Relaxed crystal structures

Na2S2O7 (C2), relaxed in r2SCAN:
{"group": "C2", "cell": {"a": 7.021, "b": 6.834, "c": 8.157, "beta": 131.02}, "sites": [["Na", "4c", 0.0883, 0.402, 0.2626], ["S", "4c", 0.0443, 0.9056, 0.1988], ["O", "2a", 0, 0.0224, 0], ["O", "4c", 0.1789, 0.0525, 0.369], ["O", "4c", 0.1934, 0.7351, 0.2433], ["O", "4c", 0.7917, 0.8641, 0.1152]]}

NaHSO4 (P1), relaxed in r2SCAN:
{"group": "P1", "cell": {"a": 4.408, "b": 5.574, "c": 4.705, "alpha": 55.27, "beta": 65.47, "gamma": 93.64}, "sites": [["Na", "1a", 0.436, 0.453, 0.108], ["H", "1a", 0.2067, 0.7936, 0.3934], ["S", "1a", -0.0689, -0.0168, 0.0817], ["O", "1a", 0.0163, 0.7041, 0.3793], ["O", "1a", 0.5913, -0.0329, 0.3537], ["O", "1a", 0.2431, 0.2762, 0.8282], ["O", "1a", 0.8891, 0.9056, 0.85]]}

Na2S2O7 (C2), relaxed in r2SCAN:
{"group": "C2", "cell": {"a": 11.004, "b": 5.057, "c": 6.348, "beta": 110.74}, "sites": [["Na", "4c", 0.3286, 0.362, 0.2805], ["S", "4c", 0.1121, 0.8754, 0.2068], ["O", "2a", 0, 0.0338, 0], ["O", "4c", 0.1785, 0.0952, 0.3463], ["O", "4c", 0.1897, 0.732, 0.101], ["O", "4c", 0.0415, 0.7134, 0.3121]]}

Na2S3O10 (C2), relaxed in r2SCAN:
{"group": "C2", "cell": {"a": 10.349, "b": 5.966, "c": 9.397, "beta": 118.03}, "sites": [["Na", "4c", 0.2988, 0.758, 0.342], ["S", "2a", 0, -0.0064, 0], ["S", "4c", 0.1095, 0.2634, 0.2927], ["O", "4c", 0.9735, 0.1551, 0.116], ["O", "4c", 0.1343, 0.8763, 0.0861], ["O", "4c", 0.1859, 0.0701, 0.3886], ["O", "4c", 0.0175, 0.3718, 0.3493], ["O", "4c", 0.1927, 0.4061, 0.2434]]}
